Relaxed surfaces of Sn2Pb2AuCsRb2 (Pmmn)

Miller indices refer to the conventional cell with roughly a = 12.7 Å, b = 7.5 Å, c = 6.7 Å. A slab's termination, or an adsorbate's site, needn't be the most stable one. Unless it was free, the lattice is the bulk crystal's, which may come from another functional.

A (110) slab (4 Au, 4 Cs, 8 Pb, 8 Rb and 8 Sn atoms), relaxed in r2SCAN+rVV10:
32
Lattice="6.7462 0 0 0 14.6849 0 0 0 29.2564" pbc="T T F"
Cs 2.966 12.784 8.554
Rb 1.111 3.028 9.697
Rb 5.775 10.123 9.823
Sn 6.391 13.938 9.997
Sn 0.339 6.661 10.055
Pb 4.411 1.434 10.565
Pb 2.37 8.795 10.637
Au 1.996 0.019 11.357
Au 4.784 7.401 11.463
Pb 2.354 5.988 12.205
Pb 4.437 13.327 12.229
Sn 6.441 0.823 12.68
Sn 0.364 8.163 12.807
Rb 5.697 4.56 13.069
Rb 1.098 11.863 13.143
Cs 2.937 2.031 14.587
Cs 3.809 9.124 14.669
Rb 5.649 13.977 16.113
Rb 1.049 6.595 16.187
Sn 6.383 2.992 16.449
Sn 0.305 10.332 16.576
Pb 2.31 12.513 17.028
Pb 4.392 5.167 17.051
Au 1.962 3.754 17.793
Au 4.75 11.136 17.9
Pb 4.376 2.36 18.619
Pb 2.335 9.721 18.692
Sn 6.407 4.494 19.201
Sn 0.356 11.902 19.259
Rb 0.972 1.032 19.433
Rb 5.636 8.127 19.559
Cs 3.781 13.056 20.702

A (110) slab (4 Au, 4 Cs, 8 Pb, 8 Rb and 8 Sn atoms), relaxed in r2SCAN+rVV10 with the first 12 atoms held:
32
Lattice="6.7462 0 0 0 14.6849 0 0 0 27.7242" pbc="T T F"
Au 1.983 0 11.409
Au 4.763 7.342 11.409
Pb 2.352 5.949 12.234
Pb 4.394 13.291 12.234
Sn 6.402 0.788 12.74
Sn 0.345 8.13 12.74
Rb 5.692 4.494 13.096
Rb 1.054 11.836 13.096
Cs 2.918 1.906 14.628
Cs 3.829 9.249 14.628
Rb 1.054 6.661 16.16
Rb 5.692 14.004 16.16
Cs 3.798 5.542 8.515
Cs 2.948 12.884 8.515
Rb 0.979 2.828 9.873
Rb 5.768 10.171 9.873
Sn 0.373 6.581 9.996
Sn 6.373 13.923 9.996
Pb 4.383 1.418 10.583
Pb 2.363 8.76 10.583
Sn 6.416 2.993 16.332
Sn 0.33 10.336 16.332
Pb 4.425 5.205 16.871
Pb 2.322 12.548 16.871
Au 2.015 3.758 17.641
Au 4.731 11.1 17.641
Pb 4.423 2.414 18.501
Pb 2.323 9.756 18.501
Sn 6.459 4.54 19.023
Sn 0.287 11.882 19.023
Rb 1.127 0.914 19.534
Rb 5.619 8.257 19.534

A (100) slab (2 Au, 2 Cs, 4 Pb, 4 Rb and 4 Sn atoms), relaxed in r2SCAN+rVV10:
16
Lattice="6.7462 0 0 0 7.4823 0 0 0 29.3192" pbc="T T F"
Rb 0.957 0 8.351
Pb 4.374 0 9.881
Cs 3.006 3.741 11.409
Au 1.95 0 11.51
Sn 6.386 1.584 11.462
Sn 6.386 5.898 11.462
Pb 4.397 0 13.093
Rb 5.708 3.741 14.52
Rb 1.038 0 14.799
Pb 2.349 3.741 16.226
Au 4.796 3.741 17.809
Cs 3.74 0 17.91
Sn 0.36 2.157 17.858
Sn 0.36 5.326 17.858
Pb 2.372 3.741 19.438
Rb 5.789 3.741 20.968

A (210) slab (6 Au, 6 Cs, 12 Pb, 12 Rb and 12 Sn atoms), relaxed in r2SCAN+rVV10 with the first 28 atoms held:
48
Lattice="6.7462 0 0 0 19.5858 0 0 0 33.5071" pbc="T T F"
Rb 1.054 7.853 13.017
Cs 2.918 2.858 13.133
Au 4.763 12.651 13.133
Rb 1.054 17.45 13.249
Sn 0.345 13.833 14.131
Pb 4.394 6.762 14.309
Pb 2.352 11.606 14.371
Sn 6.402 4.536 14.549
Rb 5.692 0.918 15.431
Au 1.983 5.717 15.547
Cs 3.829 15.51 15.547
Rb 5.692 10.515 15.663
Sn 6.402 6.898 16.544
Pb 2.352 19.413 16.723
Pb 4.394 4.672 16.784
Sn 0.345 17.187 16.963
Rb 1.054 13.57 17.844
Cs 2.918 8.575 17.96
Au 4.763 18.368 17.96
Rb 1.054 3.581 18.076
Sn 0.345 19.55 18.958
Pb 4.394 12.479 19.136
Pb 2.352 17.323 19.198
Sn 6.402 10.253 19.376
Rb 5.692 6.635 20.258
Cs 3.829 1.641 20.374
Au 1.983 11.434 20.374
Rb 5.692 16.232 20.49
Cs 2.897 16.989 8.42
Rb 0.872 2.407 8.477
Pb 4.294 1.077 9.451
Sn 6.298 18.418 9.549
Au 1.878 19.555 10.631
Rb 5.76 14.816 10.718
Cs 3.835 9.938 11.002
Sn 6.321 1.148 11.67
Pb 2.372 13.743 11.898
Pb 4.334 18.504 11.863
Sn 0.385 11.498 12.058
Pb 2.343 5.542 21.446
Sn 6.419 12.622 21.386
Pb 4.401 10.409 21.606
Sn 0.372 3.259 21.77
Au 4.779 4.496 22.68
Rb 1.104 9.336 23.018
Sn 0.35 5.734 23.693
Pb 2.382 3.544 23.98
Rb 5.775 2.713 25.323

A (120) slab (6 Au, 6 Cs, 12 Pb, 12 Rb and 12 Sn atoms), relaxed in r2SCAN+rVV10 with the first 20 atoms held:
48
Lattice="6.7462 0 0 0 26.3558 0 0 0 28.6243" pbc="T T F"
Sn 6.402 13.801 12.088
Pb 2.352 5.567 12.237
Rb 1.054 17.414 12.631
Rb 5.692 3.946 12.717
Pb 4.394 15.793 13.111
Sn 0.345 7.559 13.26
Cs 2.918 1.062 13.571
Au 1.983 14.24 13.571
Sn 0.345 20.921 13.882
Pb 4.394 12.687 14.031
Rb 5.692 24.534 14.425
Rb 1.054 11.066 14.511
Pb 2.352 22.913 14.905
Sn 6.402 14.679 15.053
Cs 3.829 8.182 15.364
Au 4.763 21.36 15.364
Sn 6.402 1.685 15.676
Pb 2.352 19.807 15.824
Rb 1.054 5.299 16.218
Rb 5.692 18.186 16.304
Sn 6.255 25.924 8.456
Cs 3.828 5.717 8.59
Rb 0.85 2.987 8.938
Pb 4.257 1.559 9.529
Au 1.82 0.041 10.027
Sn 0.408 6.695 10.209
Cs 2.982 13.108 10.322
Pb 4.256 24.854 10.433
Rb 0.856 23.34 10.81
Rb 5.804 10.193 10.9
Pb 2.388 8.672 11.315
Sn 6.269 0.476 11.502
Au 4.811 7.113 11.717
Cs 3.853 20.882 11.972
Pb 4.418 3.72 16.69
Sn 0.336 21.765 16.854
Au 2.004 2.141 17.108
Cs 2.873 14.768 17.053
Sn 0.404 8.824 17.279
Pb 4.4 0.617 17.638
Rb 1.08 25.326 18.239
Pb 2.404 10.827 18.342
Rb 5.804 12.33 18.266
Sn 6.436 2.577 18.643
Au 4.839 9.226 18.744
Pb 2.415 7.741 19.229
Rb 5.701 6.052 19.996
Sn 0.405 9.663 20.309

A (010) slab (4 Au, 4 Cs, 8 Pb, 8 Rb and 8 Sn atoms), relaxed in r2SCAN+rVV10:
32
Lattice="6.7462 0 0 0 12.6357 0 0 0 30.6959" pbc="T T F"
Sn 6.287 0 8.332
Rb 0.925 3.158 9.616
Rb 0.925 9.478 9.616
Pb 4.296 1.608 9.912
Cs 3.869 6.318 9.914
Pb 4.296 11.028 9.912
Au 1.866 0 9.972
Sn 6.297 0 11.488
Sn 0.415 6.318 11.774
Au 4.8 6.318 13.326
Pb 2.376 4.688 13.367
Pb 2.376 7.947 13.367
Cs 2.881 0 13.545
Rb 5.691 2.995 13.533
Rb 5.691 9.641 13.533
Sn 0.356 6.318 14.882
Sn 6.39 0 15.814
Rb 1.055 3.323 17.163
Cs 3.865 6.318 17.151
Rb 1.055 9.313 17.163
Pb 4.37 1.63 17.329
Pb 4.37 11.006 17.329
Au 1.946 0 17.37
Sn 6.331 0 18.922
Sn 0.449 6.318 19.208
Au 4.88 6.318 20.724
Cs 2.877 0 20.782
Pb 2.45 4.71 20.784
Pb 2.45 7.926 20.784
Rb 5.822 3.16 21.08
Rb 5.822 9.475 21.08
Sn 0.459 6.318 22.364
